Relaxed surfaces of NiPdP4 (P-1)

Miller indices refer to the conventional cell with roughly a = 4.5 Å, b = 4.3 Å, c = 5.7 Å, alpha = 113.2°, beta = 112.4°, gamma = 81.4°. A slab's termination, or an adsorbate's site, needn't be the most stable one. Unless it was free, the lattice is the bulk crystal's, which may come from another functional.

A (110) slab (3 Ni, 12 P and 3 Pd atoms), relaxed in r2SCAN+rVV10:
18
Lattice="5.7199 0 0 -0.0068 5.7358 0 0 0 20.6489" pbc="T T F"
P 0.404 1.645 7.197
Ni 4.125 2.366 7.579
Pd 1.238 5.268 7.598
P 1.997 3.077 7.715
P 3.42 0.321 7.818
P 4.859 4.356 7.838
P 2.037 2.909 9.931
P 3.406 0.166 10.021
Ni 1.369 0.848 10.324
Pd 4.226 3.716 10.324
P 5.053 1.53 10.628
P 0.694 4.523 10.718
P 5.038 1.375 12.831
P 3.593 3.076 12.811
P 0.735 4.355 12.934
Pd 1.494 2.164 13.051
Ni 4.327 5.065 13.07
P 2.335 0.051 13.451

A (110) slab with CO added as an adsorbate (1 C, 6 Ni, 1 O, 24 P and 6 Pd atoms), relaxed in r2SCAN+rVV10 with the first 20 atoms held:
38
Lattice="5.7131 5.7358 0 -5.7267 5.7358 0 0 0 20.6489" pbc="T T F"
P 0.404 1.645 5.947
P 0.397 7.38 5.947
Ni -1.595 2.366 6.329
Pd -4.482 5.268 6.348
Pd 1.238 5.268 6.348
Ni -1.602 8.102 6.329
P 1.997 3.077 6.465
P 1.99 8.813 6.465
P -0.861 4.356 6.588
P -2.307 6.057 6.568
P 3.413 6.057 6.568
P -0.868 10.092 6.588
P 2.037 2.909 8.681
P 2.031 8.644 8.681
P -2.321 5.902 8.771
P 3.399 5.902 8.771
Pd -1.494 3.716 9.074
Ni -4.357 6.584 9.074
Ni 1.363 6.584 9.074
Pd -1.501 9.452 9.074
P -0.67 1.529 9.379
P -0.677 7.273 9.395
P 0.674 4.531 9.462
P 0.679 10.274 9.479
P -2.11 3.206 11.541
P -2.113 8.933 11.464
P -0.667 1.472 11.59
P -0.7 7.229 11.619
P 0.701 4.429 11.694
P 0.752 10.235 11.703
Pd 1.513 2.267 11.797
P 2.313 5.932 11.773
Pd 1.479 8.047 11.789
Ni -1.383 5.19 11.91
Ni 4.318 5.175 12.207
P -3.4 5.904 12.38
C 4.391 5.02 13.991
O 4.416 4.891 15.12

A (110) slab with CO added as an adsorbate (1 C, 6 Ni, 1 O, 24 P and 6 Pd atoms), relaxed in r2SCAN+rVV10 with the first 20 atoms held:
38
Lattice="5.7131 5.7358 0 -5.7267 5.7358 0 0 0 20.6489" pbc="T T F"
P 0.404 1.645 5.947
P 0.397 7.38 5.947
Ni -1.595 2.366 6.329
Pd -4.482 5.268 6.348
Pd 1.238 5.268 6.348
Ni -1.602 8.102 6.329
P 1.997 3.077 6.465
P 1.99 8.813 6.465
P -0.861 4.356 6.588
P -2.307 6.057 6.568
P 3.413 6.057 6.568
P -0.868 10.092 6.588
P 2.037 2.909 8.681
P 2.031 8.644 8.681
P -2.321 5.902 8.771
P 3.399 5.902 8.771
Pd -1.494 3.716 9.074
Ni -4.357 6.584 9.074
Ni 1.363 6.584 9.074
Pd -1.501 9.452 9.074
P -0.667 1.528 9.352
P -0.67 7.258 9.376
P 0.697 4.53 9.496
P 0.694 10.269 9.494
P -2.092 3.146 11.545
P -2.1 8.783 11.483
P -0.646 1.418 11.566
P -0.656 7.129 11.601
P 0.708 4.301 11.715
P 0.799 10.14 11.711
Pd 1.533 2.157 11.835
Pd 1.521 7.956 11.812
Ni 4.342 5.07 11.862
Ni -1.344 5.102 11.96
P 2.292 5.82 12.079
P -3.361 5.803 12.422
C 3.341 5.273 13.471
O 3.562 5.131 14.607

A (110) slab (6 Ni, 24 P and 6 Pd atoms), relaxed in r2SCAN+rVV10 with the first 20 atoms held:
36
Lattice="5.7131 5.7358 0 -5.7267 5.7358 0 0 0 20.6489" pbc="T T F"
P 0.404 1.645 5.947
P 0.397 7.38 5.947
Ni -1.595 2.366 6.329
Pd -4.482 5.268 6.348
Pd 1.238 5.268 6.348
Ni -1.602 8.102 6.329
P 1.997 3.077 6.465
P 1.99 8.813 6.465
P -0.861 4.356 6.588
P -2.307 6.057 6.568
P 3.413 6.057 6.568
P -0.868 10.092 6.588
P 2.037 2.909 8.681
P 2.031 8.644 8.681
P -2.321 5.902 8.771
P 3.399 5.902 8.771
Pd -1.494 3.716 9.074
Ni -4.357 6.584 9.074
Ni 1.363 6.584 9.074
Pd -1.501 9.452 9.074
P -0.667 1.53 9.378
P -0.674 7.266 9.381
P 0.694 4.522 9.467
P 0.688 10.259 9.469
P -0.68 1.377 11.58
P -2.127 3.078 11.555
P -0.688 7.113 11.585
P -2.134 8.812 11.569
P 0.735 4.355 11.681
P 0.73 10.093 11.683
Pd 1.495 2.165 11.808
Ni -1.391 5.068 11.824
Ni 4.327 5.066 11.816
Pd 1.488 7.9 11.8
P -3.392 5.788 12.212
P 2.329 5.79 12.19

A (110) slab (6 Ni, 24 P and 6 Pd atoms), relaxed in HSE06+D4 with the first 20 atoms held:
36
Lattice="5.7131 5.7358 0 -5.7267 5.7358 0 0 0 20.6489" pbc="T T F"
P 0.404 1.645 5.947
P 0.397 7.38 5.947
Ni -1.595 2.366 6.329
Pd -4.482 5.268 6.348
Pd 1.238 5.268 6.348
Ni -1.602 8.102 6.329
P 1.997 3.077 6.465
P 1.99 8.813 6.465
P -0.861 4.356 6.588
P -2.307 6.057 6.568
P 3.413 6.057 6.568
P -0.868 10.092 6.588
P 2.037 2.909 8.681
P 2.031 8.644 8.681
P -2.321 5.902 8.771
P 3.399 5.902 8.771
Pd -1.494 3.716 9.074
Ni -4.357 6.584 9.074
Ni 1.363 6.584 9.074
Pd -1.501 9.452 9.074
P -0.671 1.535 9.332
P -0.678 7.27 9.332
P 0.685 4.522 9.397
P 0.678 10.258 9.397
P -0.696 1.426 11.522
P -2.142 3.113 11.474
P -0.702 7.162 11.522
P -2.149 8.849 11.474
P 0.702 4.391 11.614
P 0.696 10.126 11.614
Pd 1.47 2.223 11.734
Ni -1.406 5.116 11.731
Ni 4.314 5.116 11.731
Pd 1.463 7.959 11.734
P -3.426 5.842 11.965
P 2.294 5.842 11.965

A (110) slab with CO added as an adsorbate (1 C, 6 Ni, 1 O, 24 P and 6 Pd atoms), relaxed in HSE06+D4 with the first 20 atoms held:
38
Lattice="5.7131 5.7358 0 -5.7267 5.7358 0 0 0 20.6489" pbc="T T F"
P 0.404 1.645 5.947
P 0.397 7.38 5.947
Ni -1.595 2.366 6.329
Pd -4.482 5.268 6.348
Pd 1.238 5.268 6.348
Ni -1.602 8.102 6.329
P 1.997 3.077 6.465
P 1.99 8.813 6.465
P -0.861 4.356 6.588
P -2.307 6.057 6.568
P 3.413 6.057 6.568
P -0.868 10.092 6.588
P 2.037 2.909 8.681
P 2.031 8.644 8.681
P -2.321 5.902 8.771
P 3.399 5.902 8.771
Pd -1.494 3.716 9.074
Ni -4.357 6.584 9.074
Ni 1.363 6.584 9.074
Pd -1.501 9.452 9.074
P -0.672 1.532 9.325
P 0.694 4.523 9.425
P -0.679 7.26 9.355
P 0.691 10.262 9.434
P -2.103 8.803 11.429
P -0.648 1.447 11.519
P -2.094 3.173 11.487
P 0.707 4.317 11.627
P -0.658 7.159 11.567
P 0.794 10.157 11.632
Pd 1.528 2.188 11.787
Ni 4.343 5.095 11.763
Pd 1.516 7.984 11.766
P 2.289 5.838 11.914
Ni -1.346 5.132 11.961
P -3.386 5.823 12.33
C 3.243 5.31 13.349
O 3.467 5.162 14.473
